Relaxed point defects in Sc2Te5O13 (P-1)

Each is one defect in a periodic cell, named by the atoms that it adds and removes. Nearby atoms may have rearranged, and its site needn't be the most stable one. Unless it was free, the lattice is the bulk crystal's, which may come from another functional.

O in place of one Te atom (O79Sc12Te29, charge +2), loosely relaxed in r2SCAN+rVV10:
120
Lattice="-8.9409 -8.2019 -0.006 7.26 0.4772 10.3463 -10.852 8.2041 -0.0161" pbc="T T T"
O -16.187 1.407 0.115
O -9.522 1.513 0.085
Te -6.94 4.897 0.141
Te -13.596 5.094 0.303
O -7.809 -5.556 0.43
Te -9.414 -3.002 0.492
O -12.032 2.746 0.488
O -5.5 2.736 0.488
O -7.529 0.045 0.789
Te -5.942 -1.098 0.88
O -14.106 0.003 0.899
O -0.865 -0.031 0.915
Te -12.538 -1.098 1.031
Te -10.171 7.05 1.071
O -5.39 -4.113 1.158
O -9.58 4.111 1.165
O -12.11 -4.154 1.31
O -4.977 0.224 1.792
Sc -2.788 0.382 1.76
O -18.091 0.199 1.89
O -11.51 0.239 1.862
Sc -9.333 0.519 1.897
Sc -15.906 0.436 1.973
O -9.227 -1.738 2.153
O -14.423 2.31 2.238
O -1.271 2.148 2.315
O -7.82 2.303 2.259
Sc -8.075 -6.033 2.437
O -6.949 6.496 2.388
Sc -12.367 2.237 2.523
Sc -5.762 2.187 2.521
O -2.666 -1.531 2.624
O -8.233 -4.023 2.83
O -6.509 -1.757 2.796
O -10.312 2.17 2.949
O -10.723 6.472 2.926
O -6.057 -6.029 2.952
O -13.109 -1.674 2.965
O -3.706 1.938 3.045
Te -9.01 3.528 3.049
Te -4.758 -4.67 3.064
O -5.688 4.115 3.14
O -12.417 4.19 3.122
Te -2.454 3.337 3.17
Te -8.097 -2.319 3.644
Te -5.8 5.897 3.748
Te -1.472 -2.278 3.869
O -8.564 0.015 3.85
O -15.259 0.149 4.049
O -12.738 1.358 4.425
O -6.147 1.37 4.43
O -1.846 0.062 4.521
O 0.692 1.567 4.462
O -4.183 -5.332 4.893
Te -11.42 -0.612 4.895
Te -4.683 -0.556 4.884
O -8.531 2.725 4.917
Te 2.056 -0.37 5.113
O -1.834 2.726 5.057
O -10.652 -2.36 5.303
O -3.906 -2.276 5.307
Te -7.777 0.997 5.307
Te -14.376 1.161 5.39
Te -0.772 1.197 5.508
O -8.36 6.014 5.51
O -6.359 -0.961 5.712
O -13.012 -0.934 5.856
O 0.293 -0.487 6.085
O -10.551 0.326 6.299
O -3.982 0.39 6.358
O 2.881 0.521 6.518
Te -10.888 2.749 6.557
Te -4.408 2.736 6.629
O -6.19 -3.535 6.805
Te -3.761 -3.167 7.14
Te -10.135 -3.099 7.128
O -0.274 2.036 7.111
O 0.136 -3.653 7.15
O -8.759 -1.809 7.21
O -4.416 4.526 7.252
Te -7.811 5.198 7.316
O -6.805 -4.691 7.354
O -6.079 2.197 7.396
O -6.482 6.535 7.438
O -1.693 -5.821 7.495
O -2.265 -2.022 7.558
Sc -6.749 -1.646 7.676
Sc -4.411 6.484 7.788
Sc -0.236 -1.793 7.87
O -4.719 -1.701 7.87
O -9.757 2.093 7.91
O -2.31 6.346 8.002
O -3.344 2.117 8.061
O -5.893 -5.323 8.23
O 1.893 -1.778 8.181
Sc -9.814 -0.055 8.311
Sc -3.323 -0.103 8.323
O -7.594 0.199 8.393
O 5.579 0.334 8.397
Sc 3.404 0.031 8.45
O -1.174 0.071 8.496
O -0.504 4.437 9.062
O -3.915 -3.8 9.236
Te -0.199 1.505 9.225
O -7.132 4.609 9.21
Te -2.28 -6.602 9.289
O -11.638 0.401 9.344
O 1.479 0.476 9.314
Te -6.644 1.56 9.294
O -5.095 0.407 9.442
O -6.821 -2.7 9.589
O -4.689 5.998 9.843
O -0.532 -2.261 9.947
Te 1.142 -4.653 10.046
O -9.302 -1.141 10.031
Te -3.134 3.639 10.006
Te -5.508 -4.518 10.077
O -3.045 -1.001 10.231
O 3.737 -0.904 10.328
O 4.166 1.948 10.329

O in place of one Te atom (O79Sc12Te29, charge -2), loosely relaxed in r2SCAN+rVV10:
120
Lattice="-8.9409 -8.2019 -0.006 7.26 0.4772 10.3463 -10.852 8.2041 -0.0161" pbc="T T T"
O -16.219 1.448 0.129
Te -9.453 -3.183 0.244
O -9.654 1.476 0.183
O -2.98 1.48 0.189
Te -7.046 5.048 0.231
Te -13.679 5.106 0.238
O -7.848 -5.537 0.519
O -12.123 2.73 0.517
O -5.479 2.737 0.526
O -14.099 0.019 0.893
O -0.881 0.024 0.924
Te -12.516 -1.097 1.012
Te -5.994 -1.033 0.989
O -7.5 0.071 1.03
Te -10.19 7.086 1.029
O -5.45 -4.102 1.186
O -9.691 4.12 1.212
O -11.989 -4.103 1.283
O -18.114 0.209 1.888
O -11.539 0.235 1.89
O -4.924 0.237 1.883
Sc -9.31 0.457 1.95
Sc -15.929 0.454 1.957
Sc -2.721 0.453 2.01
O -14.459 2.34 2.246
O -10.198 -5.89 2.326
O -7.862 2.375 2.304
O -9.325 -1.693 2.368
O -2.724 -1.685 2.372
O -6.946 6.518 2.363
Sc -5.791 2.203 2.501
Sc -8.137 -6.022 2.574
Sc -12.397 2.256 2.559
O -6.493 -1.769 2.885
O -13.112 -1.709 2.932
O -10.772 6.462 2.886
O -6.079 -6.065 3.004
O -10.35 2.161 3.021
Te -4.815 -4.675 3.089
O -8.126 -4.064 3.09
O -3.75 2.128 3.055
Te -9.083 3.546 3.1
Te -2.466 3.508 3.137
O -5.757 4.147 3.159
O -12.397 4.179 3.167
Te -8.144 -2.291 3.707
Te -1.57 -2.204 3.773
Te -5.81 5.932 3.754
O -15.19 0.15 3.969
O -8.599 0.126 3.978
O -1.936 0.093 3.961
O -12.754 1.374 4.47
O -6.162 1.395 4.462
O 0.454 1.358 4.475
O -4.192 -5.338 4.902
Te -11.397 -0.617 4.907
Te -4.793 -0.58 4.885
Te 1.893 -0.506 5.004
O -8.529 2.816 4.972
O -1.892 2.78 5.016
O -10.64 -2.346 5.339
O -4.041 -2.307 5.3
Te -14.416 1.138 5.385
Te -7.786 1.085 5.381
O -8.268 5.907 5.362
Te -1.118 1.076 5.496
O -6.414 -0.938 5.817
O -12.998 -0.929 5.858
O 0.27 -0.876 5.914
O -10.527 0.313 6.31
O -4.013 0.373 6.315
O 2.791 0.378 6.377
Te -10.969 2.726 6.551
Te -4.356 2.727 6.586
Te -3.597 -3.118 7.149
O 0.125 2.142 7.139
O -6.31 -5.064 7.208
O -0.055 -3.695 7.154
Te -10.14 -3.1 7.191
O -4.284 4.521 7.207
Te -7.794 5.176 7.224
O -5.866 -3.701 7.285
O -8.724 -1.849 7.252
O -2.234 -1.747 7.286
O -6.447 6.485 7.333
O -1.755 -5.976 7.427
O -6.01 2.245 7.44
Sc -0.217 -1.752 7.787
Sc -6.709 -1.702 7.789
Sc -4.424 6.47 7.792
O -9.826 2.106 7.924
O -11.248 -1.806 8.006
O -4.645 -1.744 7.967
O -3.23 2.105 7.963
O -5.43 -5.846 8.097
O 1.887 -1.814 8.057
Sc -3.216 -0.073 8.31
Sc -9.839 -0.016 8.333
Sc 3.335 0.093 8.339
O -7.607 0.217 8.396
O 5.562 0.269 8.423
O -1.086 0.126 8.466
Te -0.065 1.655 8.94
O -3 -3.667 9.129
O -0.573 4.548 9.119
O -7.173 4.571 9.127
Te -2.369 -6.621 9.31
O 1.497 0.526 9.285
Te -6.636 1.567 9.31
O -11.669 0.433 9.376
O -5.082 0.428 9.415
O -7.076 -2.285 9.747
O -0.522 -2.336 9.79
O -4.729 5.959 9.811
Te -5.483 -4.599 10.077
Te 1.065 -4.621 10.072
O -9.511 -1.009 10.14
Te -3.185 3.587 10.084
O -2.992 -1.033 10.187
O 3.657 -0.963 10.152

O in place of one Te atom (O79Sc12Te29, charge -4), loosely relaxed in r2SCAN+rVV10:
120
Lattice="-8.9409 -8.2019 -0.006 7.26 0.4772 10.3463 -10.852 8.2041 -0.0161" pbc="T T T"
O -9.68 1.406 0.148
O -16.159 1.468 0.117
O -6.114 2.823 0.241
Te -7.034 4.982 0.244
Te -9.413 -3.167 0.324
Te -13.642 5.038 0.268
O -12.097 2.694 0.519
O -7.774 -5.517 0.55
O -4.749 3.026 0.726
Te -5.917 -1.097 0.948
O -14.054 0.03 0.879
O -7.477 0.026 0.897
Te -9.962 7.123 0.892
Te -12.477 -1.224 0.993
O -0.696 0.139 1.04
O -5.373 -4.113 1.199
O -9.654 4.042 1.175
O -11.448 -3.553 1.375
O -4.895 0.245 1.807
O -11.509 0.124 1.903
O -17.982 0.227 1.88
Sc -2.73 0.546 1.934
Sc -9.293 0.434 1.969
Sc -15.848 0.486 1.999
O -10.179 -5.795 2.26
O -2.571 -1.638 2.257
O -7.892 2.214 2.294
O -14.425 2.317 2.272
Sc -5.715 2.292 2.295
O -9.223 -1.688 2.389
O -6.995 6.596 2.407
Sc -8.123 -6.032 2.536
Sc -12.351 2.194 2.535
O -13.16 -1.798 2.868
O -6.451 -1.745 2.924
O -3.686 2.254 2.925
O -6.053 -6.033 3.04
Te -11.376 -4.515 3.026
O -10.333 2.126 3.027
O -10.672 6.429 3.019
Te -4.763 -4.67 3.094
Te -9.003 3.482 3.094
O -12.374 4.141 3.109
O -8.067 -4.079 3.179
O -6.04 4.166 3.161
Te -1.499 -2.244 3.716
Te -8.081 -2.283 3.764
Te -5.864 5.945 3.753
O -8.563 0.1 4.011
O -15.13 0.169 4.006
O -1.993 0.154 3.965
O -12.704 1.357 4.441
O -6.082 1.39 4.407
O 0.465 1.353 4.469
Te -11.36 -0.597 4.91
Te -4.746 -0.624 4.92
O -8.447 2.819 4.932
O -4.174 -5.363 4.952
Te 1.84 -0.599 4.988
O -1.833 2.804 5.065
O -10.617 -2.323 5.347
O -4.098 -2.351 5.397
Te -14.303 1.123 5.445
Te -7.677 1.097 5.365
Te -1.175 1.084 5.407
O -8.242 5.873 5.369
O -12.987 -0.933 5.82
O -6.393 -0.876 5.846
O 0.224 -0.969 5.874
O -10.566 0.347 6.333
O -3.941 0.345 6.339
O 2.625 0.339 6.446
Te -4.362 2.721 6.546
Te -11.086 2.761 6.524
Te -6.647 -5.443 6.582
O -1.934 -5.928 7.133
O -6.744 -3.627 7.085
O -4.365 4.521 7.15
O -0.295 -3.671 7.162
Te -10.115 -3.043 7.208
Te -3.544 -3.091 7.339
O -8.824 -1.678 7.31
O -2.267 -1.692 7.343
Te -7.747 5.152 7.256
O -5.999 2.221 7.378
O -6.479 6.535 7.359
O 0.645 2.243 7.452
Sc -0.21 -1.758 7.809
Sc -6.768 -1.742 7.794
Sc -4.433 6.457 7.778
O -5.423 -5.951 7.886
O -3.217 2.138 7.938
O -10.046 2.156 8.017
O -2.367 6.38 8.005
O 1.834 -1.96 8.071
O -4.717 -1.821 8.082
Sc -9.859 0.036 8.358
Sc -3.202 0.002 8.378
O -0.997 0.22 8.399
O -7.65 0.269 8.422
O -5.162 8.387 8.381
Sc 3.522 0.195 8.502
O -7.105 4.512 9.123
O -0.653 4.585 9.115
O -2.885 -3.628 9.151
Te -0.023 1.614 9.268
O -5.049 0.447 9.371
O 1.562 0.492 9.432
Te -6.62 1.546 9.354
O -11.647 0.384 9.495
Te -2.628 -6.661 9.566
O -7.154 -2.188 9.754
O -0.47 -2.218 9.8
O -4.734 5.94 9.805
Te 1.1 -4.616 10.054
O 3.563 -1.115 10.149
Te -3.17 3.558 10.06
O -9.616 -1.014 10.179
O -2.952 -1.006 10.23
O 4.488 1.412 10.26

O in place of one Te atom (O79Sc12Te29, charge -6), loosely relaxed in r2SCAN+rVV10:
120
Lattice="-8.9409 -8.2019 -0.006 7.26 0.4772 10.3463 -10.852 8.2041 -0.0161" pbc="T T T"
O -9.671 1.346 0.098
O -16.196 1.506 0.092
Te -13.65 5.059 0.247
O -5.967 2.928 0.34
Te -6.996 4.947 0.261
Te -9.321 -3.164 0.365
O -12.095 2.609 0.484
O -7.78 -5.495 0.559
Te -9.887 7.098 0.795
O -7.393 0.129 0.855
O -14.035 0.189 0.914
O -4.668 3.288 0.927
O -0.623 0.2 1.049
O -5.405 -4.046 1.145
Te -12.222 -1.575 1.108
Te -5.889 -1.045 1.125
O -9.656 3.999 1.137
O -11.24 -3.165 1.587
O -4.829 0.4 1.718
O -17.94 0.181 1.843
O -11.309 -0.168 1.989
Sc -9.215 0.319 1.959
Sc -15.801 0.57 1.989
Sc -2.745 0.593 1.972
O -8.661 -1.881 2.108
O -2.55 -1.63 2.222
O -1.416 2.273 2.154
O -7.888 2.229 2.283
O -14.542 2.393 2.318
Sc -8.263 -6.223 2.428
O -15.852 -1.574 2.375
Sc -5.667 2.362 2.399
Sc -12.451 2.179 2.484
O -13.11 -1.885 2.937
O -10.397 2.064 2.929
O -6.193 -5.973 2.982
O -6.228 -1.36 3.008
O -12.322 4.117 2.998
O -10.658 6.41 3.038
Te -4.945 -4.545 3.091
O -3.669 2.215 3.148
Te -9.084 3.425 3.072
O -8.96 -4.357 3.279
Te -2.23 3.559 3.334
O -6.109 4.179 3.296
Te -7.745 -2.781 3.619
Te -1.491 -2.294 3.671
Te -5.861 5.972 3.784
O -8.703 0.095 3.968
O -1.953 0.072 3.992
O -15.186 0.225 4.018
O 0.453 1.257 4.426
O -12.772 1.431 4.407
O -6.168 1.383 4.362
Te -11.348 -0.605 4.935
Te -4.725 -0.561 4.897
Te 1.879 -0.61 4.936
O -8.549 2.761 4.922
O -4.318 -5.313 4.976
O -1.778 2.695 5.083
O -4.078 -2.294 5.346
Te -7.757 1.024 5.312
O -8.227 5.867 5.339
O -10.678 -2.347 5.372
Te -14.359 1.208 5.43
Te -1.115 0.924 5.451
O -12.991 -0.883 5.84
O 0.243 -0.945 5.861
O -6.349 -0.836 5.852
O -3.897 0.39 6.345
O 2.638 0.344 6.385
O -10.577 0.355 6.364
Te -6.676 -5.388 6.546
Te -4.418 2.744 6.506
Te -11.114 2.785 6.506
O -1.971 -5.859 7.111
O -6.77 -3.588 7.085
O -0.308 -3.634 7.113
O -4.424 4.559 7.112
Te -10.084 -3.032 7.215
O -6.06 2.285 7.24
Te -7.707 5.136 7.237
Te -3.504 -3.053 7.339
O -8.826 -1.643 7.314
O -2.24 -1.643 7.344
O -6.481 6.557 7.343
O 0.597 2.267 7.361
Sc -6.751 -1.669 7.787
Sc -0.188 -1.736 7.817
Sc -4.427 6.466 7.76
O -5.472 -5.929 7.858
O -3.242 2.201 7.917
O 1.842 -1.99 8.023
O -10.084 2.197 8.012
O -2.365 6.35 8.023
O -4.707 -1.805 8.067
Sc -9.818 0.068 8.355
Sc -3.241 0.072 8.39
O 5.685 0.201 8.403
O -0.987 0.258 8.41
Sc 3.486 0.201 8.474
O -7.678 0.266 8.477
O -2.921 -3.587 9.139
O -7.117 4.527 9.101
O -0.612 4.566 9.12
O -5.055 0.46 9.252
O 1.587 0.51 9.301
Te 0.044 1.61 9.254
O -11.622 0.397 9.463
Te -6.612 1.495 9.492
Te -2.672 -6.641 9.583
O -7.175 -2.177 9.724
O -0.439 -2.225 9.776
O -4.736 5.949 9.792
Te 1.08 -4.589 10.021
Te -3.169 3.497 10.024
O 3.578 -1.102 10.116
O -9.652 -1.028 10.185
O -2.924 -1.011 10.255
O 4.475 1.429 10.252

O in place of one Te atom (O79Sc12Te29, charge +3, atomic moments summing to 0.9 μB), loosely relaxed in r2SCAN+rVV10:
120
Lattice="-8.9409 -8.2019 -0.006 7.26 0.4772 10.3463 -10.852 8.2041 -0.0161" pbc="T T T"
O -16.168 1.408 0.105
O -9.514 1.508 0.079
Te -6.948 4.873 0.139
Te -13.579 5.107 0.304
O -7.798 -5.558 0.421
Te -9.379 -2.99 0.519
O -5.514 2.738 0.482
O -12.009 2.758 0.486
O -7.535 0.033 0.796
Te -5.942 -1.106 0.887
O -14.101 0.009 0.905
O -0.867 -0.025 0.91
Te -12.54 -1.105 1.056
O -9.516 4.114 1.14
Te -10.176 7.054 1.068
O -5.375 -4.112 1.155
O -12.122 -4.137 1.315
Sc -2.806 0.377 1.727
O -4.984 0.229 1.79
O -18.091 0.202 1.883
O -11.507 0.244 1.857
Sc -9.331 0.532 1.902
Sc -15.906 0.437 1.977
O -9.231 -1.73 2.149
O -14.421 2.306 2.239
O -1.272 2.148 2.309
O -7.813 2.291 2.27
Sc -8.076 -6.036 2.43
O -6.943 6.488 2.379
Sc -12.365 2.248 2.522
Sc -5.757 2.175 2.537
O -2.669 -1.513 2.631
O -8.237 -4.004 2.783
O -6.511 -1.745 2.813
O -6.059 -6.023 2.944
O -10.308 2.191 2.938
O -10.721 6.465 2.912
O -13.105 -1.668 2.976
O -3.703 1.928 3.04
Te -8.995 3.537 3.043
Te -4.754 -4.667 3.054
O -5.689 4.107 3.143
O -12.433 4.198 3.115
Te -2.452 3.325 3.182
Te -8.1 -2.318 3.644
Te -5.803 5.892 3.747
Te -1.47 -2.271 3.862
O -8.576 0.007 3.856
O -15.262 0.145 4.047
O -6.148 1.34 4.443
O -12.739 1.367 4.424
O 0.69 1.581 4.467
O -1.855 0.055 4.56
O -4.206 -5.334 4.902
Te -11.418 -0.587 4.891
Te -4.692 -0.562 4.9
O -8.527 2.726 4.917
Te 2.063 -0.374 5.112
O -1.834 2.725 5.062
O -10.627 -2.334 5.297
O -3.898 -2.293 5.317
Te -7.793 1 5.308
Te -14.38 1.16 5.388
Te -0.769 1.197 5.518
O -8.343 6.014 5.509
O -6.358 -1.009 5.735
O -13.001 -0.927 5.857
O 0.307 -0.484 6.096
O -10.544 0.345 6.296
O -4.007 0.372 6.386
O 2.885 0.527 6.513
Te -4.419 2.747 6.646
Te -10.893 2.776 6.564
O -6.355 -3.673 6.781
Te -3.688 -3.155 7.129
Te -10.113 -3.076 7.104
O -0.285 2.034 7.123
O 0.138 -3.631 7.161
O -8.719 -1.8 7.213
O -6.873 -4.782 7.28
O -4.397 4.537 7.262
Te -7.775 5.192 7.311
O -6.093 2.222 7.416
O -6.462 6.543 7.435
O -1.704 -5.784 7.497
O -2.241 -2.037 7.589
Sc -6.745 -1.519 7.729
O -4.737 -1.76 7.845
Sc -4.394 6.504 7.791
Sc -0.181 -1.771 7.893
O -9.769 2.11 7.916
O -11.225 -1.844 7.989
O -3.367 2.116 8.086
O -6.034 -5.402 8.23
O 1.924 -1.788 8.18
Sc -3.338 -0.091 8.346
Sc -9.829 -0.034 8.308
Sc 3.401 0.025 8.45
O -7.607 0.245 8.411
O 5.573 0.351 8.391
O -1.194 0.066 8.496
O -0.47 4.42 9.042
O -3.98 -3.853 9.195
Te -0.211 1.489 9.241
O -7.108 4.618 9.209
Te -2.285 -6.59 9.285
O -11.647 0.406 9.325
O 1.453 0.43 9.31
Te -6.635 1.591 9.331
O -5.128 0.37 9.417
O -6.766 -2.782 9.54
O -4.67 6.014 9.846
Te 1.152 -4.649 10.042
O -0.498 -2.229 9.978
O -9.265 -1.161 10.007
Te -3.117 3.639 9.992
Te -5.531 -4.483 10.097
O -3.056 -1.024 10.226
O 3.755 -0.885 10.335
O 4.12 1.966 10.291

O in place of one Te atom (O79Sc12Te29, charge +1, atomic moments summing to 0.8 μB), loosely relaxed in r2SCAN+rVV10:
120
Lattice="-8.9409 -8.2019 -0.006 7.26 0.4772 10.3463 -10.852 8.2041 -0.0161" pbc="T T T"
O -16.198 1.409 0.133
O -9.576 1.514 0.097
O -3.022 1.505 0.094
Te -6.93 4.915 0.142
Te -13.636 5.075 0.283
O -7.826 -5.566 0.493
Te -9.415 -3.008 0.488
O -12.062 2.749 0.505
O -5.46 2.765 0.486
Te -5.947 -1.037 0.915
O -14.1 0.017 0.898
O -0.852 0 0.949
O -7.495 0.062 0.874
Te -12.531 -1.09 1.034
Te -10.169 7.055 1.074
O -5.407 -4.122 1.182
O -9.6 4.125 1.17
O -12.102 -4.064 1.321
O -4.923 0.251 1.824
O -18.09 0.192 1.91
O -11.503 0.234 1.879
Sc -9.293 0.525 1.871
Sc -15.909 0.44 1.987
Sc -2.701 0.436 1.962
O -9.205 -1.751 2.165
O -14.437 2.307 2.262
O -7.824 2.336 2.26
O -1.271 2.27 2.313
O -6.951 6.504 2.377
Sc -8.099 -6.047 2.518
O -2.682 -1.64 2.466
Sc -12.37 2.238 2.542
Sc -5.766 2.2 2.509
O -6.47 -1.769 2.839
O -8.183 -4.04 2.928
O -10.724 6.421 2.9
O -6.07 -6.044 3
O -13.117 -1.681 2.959
O -10.31 2.174 2.955
Te -4.775 -4.678 3.091
O -3.722 2.053 3.073
Te -9.024 3.544 3.058
O -5.728 4.128 3.15
Te -2.448 3.431 3.207
O -12.409 4.167 3.156
Te -8.079 -2.311 3.667
Te -1.511 -2.254 3.815
Te -5.817 5.913 3.752
O -8.571 0.037 3.861
O -15.227 0.141 4.028
O -1.844 0.092 4.076
O -6.147 1.364 4.425
O -12.738 1.356 4.455
O 0.545 1.464 4.495
O -4.188 -5.344 4.919
Te -11.422 -0.613 4.901
Te -4.707 -0.572 4.858
O -8.524 2.742 4.923
O -1.865 2.771 5.042
Te 1.958 -0.414 5.098
O -10.654 -2.36 5.313
O -3.937 -2.292 5.292
Te -7.781 1.013 5.309
Te -14.389 1.141 5.397
Te -0.975 1.103 5.51
O -8.336 5.978 5.468
O -6.358 -0.947 5.735
O -13.01 -0.937 5.869
O 0.24 -0.686 6.015
O -10.548 0.316 6.305
O -3.909 0.367 6.289
O 2.808 0.473 6.499
Te -10.913 2.732 6.566
Te -4.396 2.741 6.607
O -6.166 -3.527 6.84
Te -10.128 -3.098 7.138
Te -3.753 -3.146 7.138
O -0.073 2.049 7.113
O 0.098 -3.679 7.163
O -8.754 -1.804 7.214
O -4.396 4.522 7.24
Te -7.807 5.163 7.278
O -6.738 -4.701 7.393
O -6.049 2.182 7.398
O -6.475 6.501 7.401
O -1.718 -5.847 7.492
O -2.264 -1.988 7.524
Sc -6.745 -1.631 7.7
Sc -4.417 6.477 7.804
Sc -0.227 -1.805 7.852
O -4.709 -1.68 7.875
O -9.775 2.085 7.919
O -3.295 2.109 8.002
O -2.31 6.342 8.011
O 1.891 -1.812 8.138
O -5.803 -5.309 8.259
Sc -9.821 -0.051 8.32
Sc -3.292 -0.085 8.313
Sc 3.375 -0.029 8.414
O -7.596 0.212 8.401
O 5.557 0.323 8.417
O -1.146 0.08 8.466
Te -0.133 1.571 9.026
O -0.493 4.449 9.059
O -7.147 4.571 9.17
Te -2.309 -6.611 9.312
O -3.86 -3.774 9.26
O -11.656 0.4 9.347
O 1.493 0.498 9.267
Te -6.637 1.571 9.301
O -5.081 0.43 9.436
O -6.838 -2.644 9.598
O -4.71 5.985 9.844
O -0.542 -2.285 9.929
O -9.317 -1.131 10.037
Te -3.153 3.634 10.034
Te 1.108 -4.657 10.078
Te -5.442 -4.518 10.126
O -3.028 -0.998 10.224
O 3.688 -0.966 10.247

O in place of one Te atom (O79Sc12Te29, charge -1, atomic moments summing to 0.9 μB), loosely relaxed in r2SCAN+rVV10:
120
Lattice="-8.9409 -8.2019 -0.006 7.26 0.4772 10.3463 -10.852 8.2041 -0.0161" pbc="T T T"
O -16.212 1.46 0.119
O -9.652 1.471 0.167
O -3.022 1.481 0.179
Te -13.67 5.083 0.236
Te -7.048 5.058 0.236
Te -9.445 -3.167 0.269
O -7.847 -5.53 0.515
O -12.119 2.717 0.496
O -5.49 2.799 0.586
O -14.099 0.029 0.898
O -0.898 0.016 0.918
Te -12.528 -1.102 1.031
Te -5.983 -1.027 1.011
O -7.492 0.072 1.02
Te -10.201 7.083 1.031
O -12 -4.064 1.24
O -5.445 -4.095 1.184
O -9.691 4.115 1.206
O -18.124 0.212 1.881
O -11.541 0.237 1.885
O -4.922 0.251 1.904
Sc -15.939 0.452 1.946
Sc -9.308 0.461 1.939
Sc -2.723 0.457 2.018
O -14.454 2.345 2.238
O -10.196 -5.89 2.305
O -7.857 2.378 2.311
O -9.309 -1.692 2.351
O -2.732 -1.679 2.382
O -6.945 6.511 2.358
Sc -8.125 -6.017 2.563
Sc -12.394 2.246 2.55
Sc -5.793 2.213 2.551
O -6.484 -1.774 2.886
O -13.115 -1.714 2.934
O -10.779 6.469 2.888
O -6.076 -6.059 2.994
O -10.348 2.158 3.009
Te -4.808 -4.671 3.084
O -8.147 -4.062 3.094
O -3.736 2.147 3.063
Te -9.088 3.549 3.095
Te -2.428 3.498 3.172
O -5.759 4.149 3.211
O -12.39 4.176 3.155
Te -8.142 -2.286 3.709
Te -1.574 -2.219 3.771
Te -5.819 5.945 3.767
O -15.195 0.151 3.95
O -8.6 0.124 3.969
O -1.933 0.108 3.978
O -12.754 1.373 4.46
O -6.165 1.387 4.487
O 0.472 1.362 4.474
O -4.203 -5.349 4.904
Te -11.388 -0.609 4.907
Te -4.787 -0.606 4.922
Te 1.878 -0.537 4.996
O -8.542 2.812 4.976
O -1.864 2.806 4.99
O -10.609 -2.328 5.338
O -4.03 -2.327 5.334
Te -14.414 1.125 5.372
Te -7.804 1.086 5.382
O -8.306 5.872 5.371
Te -1.094 1.077 5.493
O -6.411 -0.969 5.839
O -12.991 -0.936 5.851
O 0.244 -0.859 5.918
O -10.536 0.333 6.314
O -4.021 0.348 6.357
O 2.778 0.338 6.366
Te -10.998 2.739 6.556
Te -4.371 2.723 6.598
O -6.215 -5.204 7.111
O -5.965 -3.868 7.146
O -0.115 -3.68 7.164
Te -10.101 -3.077 7.195
Te -3.542 -3.102 7.194
O 0.152 2.188 7.166
O -4.296 4.519 7.19
Te -7.798 5.141 7.219
O -8.713 -1.79 7.283
O -2.233 -1.73 7.314
O -6.453 6.455 7.323
O -1.786 -5.976 7.42
O -6.027 2.262 7.449
O -5.25 -5.886 7.845
Sc -0.2 -1.741 7.807
Sc -6.729 -1.529 7.848
Sc -4.415 6.461 7.782
O -9.858 2.129 7.933
O -11.245 -1.814 8.005
O -4.691 -1.824 7.994
O -3.245 2.111 7.981
O 1.892 -1.837 8.059
Sc -9.858 0.007 8.341
Sc -3.221 -0.047 8.343
Sc 3.34 -0.009 8.321
O -7.636 0.287 8.417
O 5.542 0.26 8.415
O -1.078 0.141 8.459
Te -0.054 1.661 8.956
O -3.002 -3.661 9.146
O -7.172 4.551 9.126
O -0.546 4.554 9.112
Te -2.384 -6.63 9.303
O 1.537 0.564 9.26
Te -6.626 1.613 9.341
O -11.687 0.43 9.369
O -5.122 0.395 9.378
O -7.066 -2.289 9.744
O -0.521 -2.315 9.809
O -4.727 5.946 9.801
Te -5.497 -4.574 10.142
Te 1.065 -4.609 10.066
O -9.505 -0.998 10.14
Te -3.179 3.589 10.07
O -2.994 -1.028 10.193
O 3.657 -0.99 10.151
